Relaxed structures: I4/mcm SrS2(112) on P63/mmc MoSe2(0001)

2 cells of SrS2(112) on 10 of MoSe2(0001), with [11-1] along [1-100]; the film is strained by −0.5% and −4.1% in the plane and +1.3% along its normal. The learned potential PET-MAD placed the film on the substrate, for up to three pairs of terminations. DFT then relaxed up to 6 Å on each side of the interface, with the rest of the substrate held and the rest of the film rigid, and the same atoms of each slab alone.

The interface (40 Mo, 56 S, 80 Se and 28 Sr atoms), relaxed in r2SCAN+rVV10:
204
Lattice="0 5.733 0 -16.5498 0 0 0 0 57.6" pbc="T T F"
Se -14.89 0.955 6.574
Se -11.58 0.955 6.574
Se -8.27 0.955 6.574
Se -4.96 0.955 6.574
Se -1.65 0.955 6.574
Se -16.545 3.822 6.574
Se -13.235 3.822 6.574
Se -9.925 3.822 6.574
Se -6.615 3.822 6.574
Se -3.305 3.822 6.574
Mo -16.547 1.91 8.228
Mo -13.237 1.91 8.228
Mo -9.927 1.91 8.228
Mo -6.617 1.91 8.228
Mo -3.307 1.91 8.228
Mo -14.892 4.777 8.228
Mo -11.582 4.777 8.228
Mo -8.272 4.777 8.228
Mo -4.962 4.777 8.228
Mo -1.652 4.777 8.228
Se -14.892 0.954 9.877
Se -11.582 0.954 9.877
Se -8.273 0.954 9.877
Se -4.963 0.954 9.877
Se -1.653 0.954 9.877
Se -16.547 3.821 9.877
Se -13.237 3.821 9.877
Se -9.928 3.821 9.877
Se -6.617 3.821 9.877
Se -3.308 3.821 9.877
Se -13.24 1.911 13.162
Se -9.93 1.911 13.162
Se -6.62 1.911 13.162
Se -3.31 1.911 13.162
Se 0 1.911 13.162
Se -14.895 4.777 13.162
Se -11.585 4.777 13.162
Se -8.275 4.777 13.162
Se -4.965 4.777 13.162
Se -1.655 4.777 13.162
Mo -14.895 0.956 14.821
Mo -11.585 0.956 14.821
Mo -8.275 0.956 14.821
Mo -4.965 0.956 14.821
Mo -1.655 0.956 14.821
Mo -13.24 3.822 14.821
Mo -9.93 3.822 14.821
Mo -6.62 3.822 14.821
Mo -3.31 3.822 14.821
Mo 0 3.822 14.821
Se -13.24 1.911 16.481
Se -9.93 1.911 16.481
Se -6.62 1.911 16.481
Se -3.31 1.911 16.481
Se 0 1.911 16.481
Se -14.895 4.777 16.481
Se -11.585 4.777 16.481
Se -8.275 4.777 16.481
Se -4.965 4.777 16.481
Se -1.655 4.777 16.481
Se -14.895 0.956 19.725
Se -11.585 0.956 19.725
Se -8.275 0.956 19.725
Se -4.965 0.956 19.725
Se -1.655 0.956 19.725
Se -13.24 3.822 19.725
Se -9.93 3.822 19.725
Se -6.62 3.822 19.725
Se -3.31 3.822 19.725
Se 0 3.822 19.725
Mo -13.24 1.911 21.384
Mo -9.93 1.911 21.384
Mo -6.62 1.911 21.384
Mo -3.31 1.911 21.384
Mo 0 1.911 21.384
Mo -14.895 4.777 21.384
Mo -11.585 4.777 21.384
Mo -8.275 4.777 21.384
Mo -4.965 4.777 21.384
Mo -1.655 4.777 21.384
Se -14.895 0.956 23.043
Se -11.585 0.956 23.043
Se -8.275 0.956 23.043
Se -4.965 0.956 23.043
Se -1.655 0.956 23.043
Se -13.24 3.822 23.043
Se -9.93 3.822 23.043
Se -6.62 3.822 23.043
Se -3.31 3.822 23.043
Se 0 3.822 23.043
Se -13.239 1.921 26.265
Se -9.936 1.91 26.29
Se -6.628 1.909 26.295
Se -3.32 1.909 26.289
Se -0.017 1.921 26.264
Se -14.902 4.769 26.283
Se -11.587 4.764 26.298
Se -8.282 4.759 26.312
Se -4.974 4.758 26.312
Se -1.669 4.763 26.297
Mo -14.904 0.976 27.905
Mo -11.602 0.954 27.932
Mo -8.285 0.952 27.945
Mo -4.971 0.951 27.945
Mo -1.654 0.953 27.93
Mo -13.246 3.813 27.953
Mo -9.943 3.808 27.97
Mo -6.628 3.805 27.978
Mo -3.313 3.806 27.969
Mo -0.009 3.812 27.951
Se -16.547 1.899 29.597
Se -13.261 1.899 29.598
Se -9.954 1.885 29.608
Se -6.627 1.887 29.625
Se -3.302 1.884 29.608
Se -14.904 4.816 29.569
Se -11.602 4.788 29.619
Se -8.291 4.779 29.614
Se -4.966 4.777 29.615
Se -1.654 4.787 29.616
S -14.947 3.505 32.197
S -6.676 3.711 32.386
S -11.828 2.695 32.866
S -1.529 2.679 32.868
S -9.743 2.896 32.899
S -3.613 2.901 32.886
Sr -12.871 5.506 32.863
Sr -0.488 5.493 32.865
Sr -8.755 5.704 32.895
Sr -4.602 5.709 32.896
S -14.958 1.893 33.544
S -6.679 2.033 33.625
S -10.84 0.336 35.016
S -2.516 0.335 35.017
Sr -12.893 2.407 35.726
Sr -0.466 2.408 35.729
Sr -8.757 2.464 35.748
Sr -4.601 2.462 35.744
S -16.002 5.267 35.733
S -13.905 5.266 35.736
S -7.727 5.333 35.759
S -5.63 5.331 35.763
S -10.821 4.527 36.45
S -2.538 4.526 36.45
S -14.953 2.889 37.933
S -6.678 2.889 37.933
S -11.866 2.087 38.63
S -9.77 2.121 38.631
S -3.591 2.087 38.63
S -1.495 2.121 38.631
Sr -12.882 4.965 38.634
Sr -8.754 4.98 38.629
Sr -4.607 4.965 38.634
Sr -0.479 4.98 38.629
S -14.958 1.321 39.331
S -6.683 1.321 39.331
S -10.815 5.406 40.829
S -2.541 5.406 40.829
Sr -8.744 1.749 41.53
Sr -0.469 1.749 41.53
Sr -12.892 1.764 41.525
Sr -4.617 1.764 41.525
S -16.004 4.604 41.526
S -13.907 4.638 41.528
S -7.729 4.604 41.526
S -5.632 4.638 41.528
S -10.82 3.838 42.227
S -2.545 3.838 42.227
S -14.953 2.19 43.725
S -6.678 2.19 43.725
S -11.866 1.388 44.422
S -9.77 1.422 44.424
S -3.591 1.388 44.422
S -1.495 1.422 44.424
Sr -12.882 4.266 44.427
Sr -8.754 4.281 44.421
Sr -4.607 4.266 44.427
Sr -0.479 4.281 44.421
S -14.958 0.622 45.123
S -6.683 0.622 45.123
S -10.82 4.741 46.592
S -2.545 4.741 46.592
Sr -12.89 1.068 47.329
Sr -8.751 1.073 47.325
Sr -4.615 1.068 47.329
Sr -0.476 1.073 47.325
S -16.004 3.929 47.314
S -13.912 3.922 47.315
S -7.729 3.929 47.314
S -5.637 3.922 47.315
S -10.818 3.192 48.02
S -2.543 3.192 48.02
S -14.96 1.425 49.583
S -6.685 1.425 49.583
Sr -12.924 3.67 50.123
Sr -8.72 3.675 50.121
Sr -4.649 3.67 50.123
Sr -0.445 3.675 50.121
S -11.874 0.778 50.211
S -9.77 0.78 50.205
S -3.599 0.778 50.211
S -1.495 0.78 50.205
S -14.956 5.613 51.015
S -6.681 5.613 51.015

The strained slab of I4/mcm SrS2(112) alone (56 S and 28 Sr atoms), relaxed in r2SCAN+rVV10:
84
Lattice="0 5.733 0 -16.5498 0 0 0 0 32" pbc="T T F"
S -14.962 3.677 6.543
S -6.687 3.679 6.546
S -11.876 2.742 7.347
S -3.6 2.746 7.345
S -9.768 2.76 7.338
S -1.493 2.756 7.341
Sr -12.912 5.581 7.41
Sr -8.73 5.596 7.406
Sr -4.637 5.584 7.41
Sr -0.455 5.593 7.406
S -14.956 2.09 7.946
S -6.681 2.091 7.947
S -10.823 0.334 9.51
S -2.547 0.334 9.51
Sr -12.89 2.456 10.191
Sr -8.75 2.462 10.187
Sr -4.615 2.457 10.19
Sr -0.474 2.462 10.187
S -16.006 5.339 10.216
S -13.911 5.336 10.22
S -7.731 5.34 10.216
S -5.636 5.337 10.22
S -10.819 4.521 10.937
S -2.544 4.521 10.937
S -14.956 2.906 12.405
S -6.681 2.906 12.405
S -11.869 2.103 13.103
S -9.772 2.138 13.104
S -3.594 2.103 13.103
S -1.497 2.138 13.104
Sr -12.885 4.981 13.107
Sr -8.757 4.997 13.101
Sr -4.61 4.981 13.107
Sr -0.482 4.997 13.101
S -14.961 1.338 13.803
S -6.686 1.338 13.803
S -10.818 5.423 15.301
S -2.543 5.423 15.301
Sr -12.894 1.78 15.997
Sr -8.747 1.766 16.003
Sr -4.619 1.78 15.997
Sr -0.472 1.766 16.003
S -16.006 4.62 15.999
S -7.731 4.62 15.999
S -13.91 4.655 16
S -5.635 4.655 16
S -10.823 3.855 16.699
S -2.548 3.855 16.699
S -14.956 2.207 18.198
S -6.681 2.207 18.198
S -11.869 1.404 18.895
S -9.772 1.439 18.896
S -3.594 1.404 18.895
S -1.497 1.439 18.896
Sr -12.885 4.282 18.899
Sr -8.757 4.297 18.893
Sr -4.61 4.282 18.899
Sr -0.482 4.297 18.893
S -14.961 0.639 19.595
S -6.686 0.639 19.595
S -10.823 4.758 21.064
S -2.548 4.758 21.064
Sr -12.893 1.085 21.802
Sr -8.753 1.09 21.798
Sr -4.618 1.085 21.802
Sr -0.478 1.09 21.798
S -16.007 3.945 21.786
S -13.914 3.938 21.787
S -7.732 3.945 21.786
S -5.639 3.938 21.787
S -10.821 3.209 22.492
S -2.546 3.209 22.492
S -14.963 1.442 24.056
S -6.688 1.442 24.056
Sr -12.927 3.687 24.595
Sr -8.722 3.692 24.594
Sr -4.652 3.687 24.595
Sr -0.448 3.692 24.594
S -11.877 0.795 24.683
S -9.773 0.797 24.677
S -3.602 0.795 24.683
S -1.498 0.797 24.677
S -14.959 5.629 25.488
S -6.684 5.629 25.488
